Relaxed point defects in Na2Si2Se5 (Cmcm)

Each is one defect in a periodic cell, named by the atoms that it adds and removes. Nearby atoms may have rearranged, and its site needn't be the most stable one. Unless it was free, the lattice is the bulk crystal's, which may come from another functional.

Na in place of one Se atom (Na17Se39Si16, charge +2, atomic moments summing to 0.6 μB), loosely relaxed in r2SCAN+rVV10:
72
Lattice="0 -13.0709 0 13.3429 0 0 6.6715 -6.5355 10.8527" pbc="T T T"
Na 4.718 -6.577 0.006
Na 8.626 -6.593 0.034
Se 13.366 -1.653 0.114
Se 4.756 -11.23 0.834
Se 8.572 -11.238 0.807
Si 6.668 -9.935 0.847
Se 1.876 -4.627 0.884
Se 11.476 -4.609 0.897
Se 6.674 -4.533 0.871
Se 13.345 -11.018 0.951
Si 13.358 -3.412 1.483
Se 6.673 -13.925 2.713
Se 3.041 -13.828 2.728
Se 10.299 -13.832 2.695
Na 13.341 -13.4 2.73
Si 4.851 -12.558 2.714
Si 8.492 -12.557 2.694
Na 2.368 -9.867 2.724
Na 10.964 -9.867 2.702
Se 6.676 -8.592 2.698
Se 13.344 -7.396 2.69
Se 3.68 -7.247 2.684
Se 9.67 -7.236 2.718
Si 1.852 -6.025 2.708
Si 11.501 -6.018 2.715
Na 4.381 -3.501 2.7
Na 8.936 -3.491 2.722
Si 13.355 -3.42 3.965
Se 13.331 -11.008 4.459
Se 11.481 -4.634 4.544
Se 15.234 -4.628 4.53
Se 4.77 -11.223 4.589
Se 8.594 -11.216 4.567
Si 6.677 -9.929 4.556
Se 6.659 -4.52 4.563
Se 13.338 -14.741 5.343
Na 11.017 -12.991 5.441
Na 4.705 -6.597 5.376
Na 8.632 -6.584 5.399
Na 15.643 -12.968 5.473
Se 11.429 -8.456 6.189
Se 15.227 -8.455 6.178
Se 4.75 -15.015 6.34
Se 8.568 -15.026 6.326
Si 13.328 -9.733 6.278
Si 6.658 -16.308 6.364
Se 6.676 -8.658 6.375
Na 9.133 -9.732 8.04
Na 17.559 -9.722 8.004
Se 13.335 -11.13 8.073
Si 15.134 -7.157 8.081
Si 11.547 -7.15 8.087
Se 9.687 -5.966 8.073
Se 16.999 -5.982 8.056
Se 13.344 -5.758 8.091
Se 6.662 -17.657 8.215
Si 8.465 -13.683 8.194
Si 18.218 -13.675 8.212
Se 10.312 -12.482 8.191
Se 16.378 -12.463 8.231
Se 6.673 -12.285 8.185
Na 10.875 -16.306 8.271
Na 15.835 -16.315 8.299
Se 13.34 -15.196 9.886
Si 13.345 -9.781 9.925
Si 6.674 -16.257 10.002
Se 11.445 -8.483 9.963
Se 15.251 -8.491 9.954
Se 8.574 -14.977 10.098
Se 18.12 -14.972 10.114
Na 8.997 -19.506 10.833
Na 17.723 -19.513 10.808

Si in place of one Se atom (Na16Se39Si17, charge -2), loosely relaxed in r2SCAN+rVV10:
72
Lattice="0 -13.0709 0 13.3429 0 0 6.6715 -6.5355 10.8527" pbc="T T T"
Na 4.596 -6.481 0.021
Na 8.739 -6.494 0.037
Na 1.872 -0.152 0.039
Na 11.471 -0.147 0.026
Se 4.762 -11.127 0.826
Se 8.553 -11.128 0.81
Se 1.869 -4.595 0.812
Se 11.452 -4.589 0.822
Se 13.345 -11.047 0.893
Si 6.658 -9.835 0.873
Se 6.673 -4.511 0.954
Si 13.341 -3.1 1.049
Si 13.349 -14.648 2.7
Se 6.671 -13.856 2.72
Se 2.929 -13.633 2.724
Se 10.405 -13.628 2.701
Si 4.86 -12.468 2.717
Si 8.478 -12.465 2.704
Na 2.302 -9.924 2.714
Na 11.039 -9.918 2.715
Se 6.673 -8.487 2.704
Se 13.341 -7.284 2.714
Se 3.598 -7.181 2.701
Se 9.743 -7.174 2.724
Si 1.803 -5.88 2.704
Si 11.539 -5.875 2.709
Na 4.126 -3.335 2.705
Na 9.209 -3.33 2.708
Si 13.35 -3.093 4.359
Se 13.337 -11.048 4.544
Si 6.681 -9.825 4.541
Se 6.668 -4.516 4.481
Se 4.783 -11.113 4.602
Se 8.579 -11.114 4.589
Se 11.469 -4.574 4.593
Se 15.231 -4.581 4.585
Na 11.469 -13.23 5.383
Na 15.229 -13.202 5.403
Na 4.601 -6.498 5.384
Na 8.749 -6.483 5.403
Se 4.76 -15.031 6.241
Se 8.572 -15.029 6.233
Si 6.667 -16.319 6.281
Si 13.337 -9.77 6.343
Se 6.686 -8.503 6.317
Se 11.423 -8.492 6.298
Se 15.249 -8.493 6.288
Se 13.359 -15.207 6.425
Se 6.671 -17.661 8.124
Na 11.139 -16.3 8.111
Na 15.56 -16.302 8.115
Si 8.487 -13.706 8.112
Si 18.199 -13.705 8.118
Se 10.311 -12.478 8.087
Se 16.376 -12.475 8.107
Se 6.672 -12.339 8.116
Se 13.346 -5.801 8.145
Se 13.34 -11.126 8.179
Na 8.882 -9.768 8.161
Na 17.802 -9.77 8.158
Si 11.53 -7.168 8.177
Si 15.158 -7.173 8.17
Se 9.709 -5.937 8.189
Se 16.982 -5.946 8.17
Se 6.666 -8.676 9.839
Si 6.676 -16.298 9.953
Se 8.587 -15.014 10
Se 13.329 -15.041 9.955
Se 18.113 -15.011 10.008
Si 13.347 -9.771 10.013
Se 11.447 -8.475 10.066
Se 15.255 -8.482 10.057

Si in place of one Se atom (Na16Se39Si17, charge -1, atomic moments summing to 0.4 μB), loosely relaxed in r2SCAN+rVV10:
72
Lattice="0 -13.0709 0 13.3429 0 0 6.6715 -6.5355 10.8527" pbc="T T T"
Na 4.625 -6.513 0.001
Na 8.714 -6.523 0.018
Na 1.903 -0.085 0.005
Se 4.752 -11.167 0.819
Se 8.57 -11.171 0.805
Se 1.896 -4.542 0.816
Se 11.431 -4.541 0.822
Se 13.344 -11.035 0.905
Si 6.663 -9.881 0.892
Se 6.674 -4.521 0.927
Si 13.337 -3.15 0.979
Si 13.348 -14.689 2.7
Se 6.671 -13.874 2.722
Se 2.996 -13.679 2.723
Se 10.344 -13.684 2.703
Si 4.871 -12.475 2.714
Si 8.473 -12.478 2.703
Na 2.282 -9.874 2.714
Na 11.057 -9.871 2.723
Se 6.674 -8.5 2.699
Se 13.342 -7.245 2.717
Se 3.603 -7.126 2.704
Se 9.74 -7.121 2.725
Si 1.801 -5.843 2.704
Si 11.543 -5.84 2.709
Na 4.263 -3.384 2.708
Na 9.074 -3.386 2.707
Si 13.353 -3.142 4.428
Se 13.338 -11.039 4.532
Si 6.682 -9.868 4.517
Se 6.667 -4.521 4.511
Se 4.773 -11.153 4.603
Se 8.592 -11.154 4.588
Se 11.447 -4.526 4.59
Se 15.257 -4.531 4.584
Na 11.428 -13.157 5.418
Na 15.265 -13.142 5.436
Na 4.628 -6.524 5.409
Na 8.722 -6.51 5.427
Se 4.754 -15.031 6.248
Se 8.574 -15.029 6.235
Si 6.665 -16.312 6.308
Si 13.335 -9.765 6.335
Se 6.684 -8.57 6.302
Se 11.422 -8.488 6.288
Se 15.246 -8.487 6.273
Se 13.352 -15.161 6.425
Se 6.669 -17.668 8.141
Na 11.107 -16.301 8.102
Na 15.584 -16.3 8.109
Si 8.476 -13.711 8.119
Si 18.209 -13.707 8.127
Se 10.3 -12.481 8.103
Se 16.385 -12.478 8.124
Se 6.673 -12.329 8.121
Se 13.344 -5.795 8.143
Se 13.339 -11.133 8.162
Na 8.913 -9.769 8.166
Na 17.777 -9.772 8.159
Si 11.536 -7.171 8.172
Si 15.148 -7.176 8.161
Se 9.714 -5.939 8.177
Se 16.971 -5.945 8.155
Se 6.666 -8.632 9.837
Si 6.677 -16.29 9.96
Se 13.334 -15.112 9.963
Se 8.589 -15.009 10.014
Se 18.114 -15.004 10.024
Si 13.348 -9.768 9.988
Se 15.259 -8.484 10.049
Se 11.444 -8.477 10.063
Na 18.1 -6.612 10.844

Si in place of one Na atom (Na15Se40Si17, charge +3), loosely relaxed in r2SCAN+rVV10:
72
Lattice="0 -13.0709 0 13.3429 0 0 6.6715 -6.5355 10.8527" pbc="T T T"
Na 11.318 -0.471 0.059
Se 11.486 -4.623 0.729
Se 8.488 -11.175 0.789
Se 4.691 -11.124 0.794
Si 6.587 -9.858 0.843
Se 1.83 -5.094 0.762
Se 6.485 -4.57 0.832
Si 13.488 -3.481 0.854
Se 13.632 -10.724 1.064
Na 10.033 -9.467 2.606
Se 13.502 -2.1 2.642
Se 6.581 -13.809 2.704
Se 10.231 -13.799 2.679
Se 3.004 -13.673 2.728
Si 8.435 -12.507 2.68
Si 4.79 -12.389 2.703
Si 14.232 -9.273 2.724
Se 6.554 -8.469 2.675
Se 2.911 -8.152 2.683
Se 9.347 -6.684 2.75
Si 15.02 -6.193 2.743
Si 11.255 -5.649 2.7
Na 8.517 -3.282 2.719
Na 4.476 -3.158 2.764
Se 13.029 -7.305 3.222
Se 13.671 -10.764 4.397
Se 8.543 -11.135 4.538
Si 6.627 -9.842 4.52
Se 15.494 -4.802 4.495
Si 13.6 -3.404 4.49
Se 4.731 -11.101 4.6
Se 6.461 -4.577 4.651
Se 11.625 -4.586 4.673
Na 11.368 -13.485 5.275
Na 15.729 -13.099 5.481
Na 8.55 -6.456 5.552
Na 4.683 -6.57 5.788
Se 8.496 -15.082 6.111
Se 13.655 -15.154 6.249
Se 11.48 -8.418 6.216
Se 6.718 -8.586 6.344
Si 6.59 -16.319 6.415
Si 13.466 -9.533 6.355
Se 15.368 -8.302 6.388
Se 4.681 -15.053 6.464
Se 10.386 -12.446 7.796
Si 8.549 -13.654 7.904
Se 6.763 -12.255 8.009
Se 13.408 -11.086 8.007
Na 9.049 -9.76 7.992
Na 17.839 -9.756 8.026
Na 11.177 -16.333 8.145
Si 11.539 -7.11 8.13
Se 9.722 -5.878 8.114
Si 18.289 -13.597 8.23
Se 16.465 -12.373 8.238
Se 13.341 -5.731 8.22
Se 6.692 -17.602 8.347
Na 15.691 -16.272 8.282
Si 15.159 -7.085 8.338
Se 17.004 -5.886 8.418
Se 8.845 -14.909 9.828
Se 13.356 -15.12 9.882
Si 13.27 -9.779 9.917
Se 6.907 -8.704 9.94
Se 11.366 -8.514 9.94
Si 6.878 -16.021 9.962
Se 15.168 -8.508 10.134
Se 18.352 -14.766 10.234
Na 11.373 -13.053 10.466
Na 15.195 -12.999 10.763
Na 8.955 -6.66 10.837
